Crystal record: NaAgIn2Se3Te (P1)

This crystal was modelled from Li2Ga2Se3Te (C2; itself a constructed crystal) by replacing Ga by In, then replacing Li by Ag, then replacing 50% of the Ag by Na in an ordered pattern.

We optimised the atoms and lattice with plane-wave HSE06 in our DFT code. We then ran LDA+SOC (GPAW) on the result. For comparison we relaxed it with r2SCAN (our DFT code).

Computing times, on virtual CPUs of a shared AMD EPYC server
Method | k-points | One run
HSE06 (our DFT code) | 4×4×4 | 2.5 min on 2 CPUs
r2SCAN (our DFT code) | 5×5×5 | 3.5 min on 1 CPU
LDA+SOC (GPAW) | 5×5×5 | not given
MS2 (GPAW) | 5×5×5 | not given
LMBJ (VASP) | 5×5×5 | not given
DD-PBE0 (our DFT code) | 3×3×3 | 47 s on 2 CPUs
One run is the wall time to compute the 8-atom cell from scratch, at fixed geometry with those k-points, plus any analysis of its bands, orbitals and charges, which differs between methods. One run of DD-PBE0 (our DFT code) leaves out the run for its permittivity. Semilocal runs correct the energies, forces and stresses of HSE06 (our DFT code) for a coarse k-mesh, and a single run's time leaves them out.

Property | Method and value
Band gap (eV) | HSE06 gives 1.57, r2SCAN gives 1.09, LDA+SOC gives 0.37
Formation energy (eV/atom) | HSE06 gives −0.693, r2SCAN gives −0.703
Volume per atom (Å³) | HSE06 gives 30.98, r2SCAN gives 30.73
Harmonic-mean electron mass (m_e) | r2SCAN gives 0.141
Harmonic-mean hole mass (m_e) | r2SCAN gives 0.37

In HSE06 the gap is direct. LMBJ in the program VASP disagrees on the harmonic-mean hole mass, giving 0.68 m_e. Local-orbital PBEsol+D3 in the program SIESTA disagrees on the volume per atom, giving 28.17 Å³.

At 0 K, HSE06 finds no imaginary vibration at the zone centre.

The crystal is triclinic (P1). Its primitive cell in fractional coordinates:
a, b, c = 7.485, 7.376, 6.547 Å; α, β, γ = 114.69°, 115.15°, 50.82°
Na 0.1321 0.1529 0.869
Ag 0.8841 0.8521 0.1289
In 0.6492 0.6008 0.3838
In 0.4001 0.3441 0.6174
Se 0.7435 0.2374 0.4825
Se 0.5394 0.966 0.731
Se 0.0159 0.4877 0.2867
Te 0.2728 0.7218 0.0009